Relaxed crystal structures

TlFeOF2 (P4/mmm), relaxed in r2SCAN:
{"group": "P4/mmm", "cell": {"a": 4.267, "c": 3.725}, "sites": [["Tl", "1d", 0.5, 0.5, 0.5], ["Fe", "1a", 0, 0, 0], ["O", "1b", 0, 0, 0.5], ["F", "2f", 0, 0.5, 0]]}

TlSr2FeO5 (P4/mmm), relaxed in r2SCAN:
{"group": "P4/mmm", "cell": {"a": 3.794, "c": 8.649}, "sites": [["Tl", "1a", 0, 0, 0], ["Sr", "2h", 0.5, 0.5, 0.2881], ["Fe", "1b", 0, 0, 0.5], ["O", "1c", 0.5, 0.5, 0], ["O", "2g", 0, 0, 0.2468], ["O", "2e", 0, 0.5, 0.5]]}

Tl2FeBrF4 (P4/mmm), relaxed in r2SCAN:
{"group": "P4/mmm", "cell": {"a": 3.888, "c": 10.322}, "sites": [["Fe", "1a", 0, 0, 0], ["F", "2f", 0, 0.5, 0], ["F", "2g", 0, 0, 0.1832], ["Tl", "2h", 0.5, 0.5, 0.2973], ["Br", "1b", 0, 0, 0.5]]}

Tl3FeI2F4 (P4/mmm), relaxed in r2SCAN:
{"group": "P4/mmm", "cell": {"a": 3.985, "c": 14.944}, "sites": [["Fe", "1a", 0, 0, 0], ["F", "2f", 0, 0.5, 0], ["F", "2g", 0, 0, 0.1254], ["Tl", "2h", 0.5, 0.5, 0.1994], ["I", "2g", 0, 0, 0.351], ["Tl", "1d", 0.5, 0.5, 0.5]]}

Tl2FeIF4 (P4/mmm), relaxed in r2SCAN:
{"group": "P4/mmm", "cell": {"a": 3.938, "c": 10.589}, "sites": [["Fe", "1a", 0, 0, 0], ["F", "2f", 0, 0.5, 0], ["F", "2g", 0, 0, 0.1778], ["Tl", "2h", 0.5, 0.5, 0.2846], ["I", "1b", 0, 0, 0.5]]}

TlFeF4 (P4/mmm), relaxed in r2SCAN:
{"group": "P4/mmm", "cell": {"a": 3.865, "c": 6.417}, "sites": [["Fe", "1a", 0, 0, 0], ["F", "2f", 0, 0.5, 0], ["F", "2g", 0, 0, 0.2951], ["Tl", "1d", 0.5, 0.5, 0.5]]}

Tl2FeIF4 (P21/c), relaxed in r2SCAN:
{"group": "P2_1/c", "cell": {"a": 10.604, "b": 5.569, "c": 5.541, "beta": 90.04}, "sites": [["Fe", "2a", 0, 0, 0], ["I", "2b", 0.5, 0, 0], ["F", "4e", -0.0195, 0.2616, 0.2383], ["F", "4e", 0.1757, 0.0453, -0.0017], ["Tl", "4e", 0.2851, -0.0026, 0.4994]]}

Tl2FeIF4 (Amm2), relaxed in r2SCAN:
{"group": "Amm2", "cell": {"a": 3.967, "b": 3.971, "c": 21.418}, "sites": [["Fe", "2a", 0, 0, 0], ["F", "2b", 0.5, 0, -0.0029], ["F", "2a", 0, 0, 0.4973], ["F", "2a", 0, 0, 0.0864], ["F", "2a", 0, 0, 0.9109], ["Tl", "2b", 0.5, 0, 0.648], ["Tl", "2b", 0.5, 0, 0.3748], ["I", "2a", 0, 0, 0.2454]]}
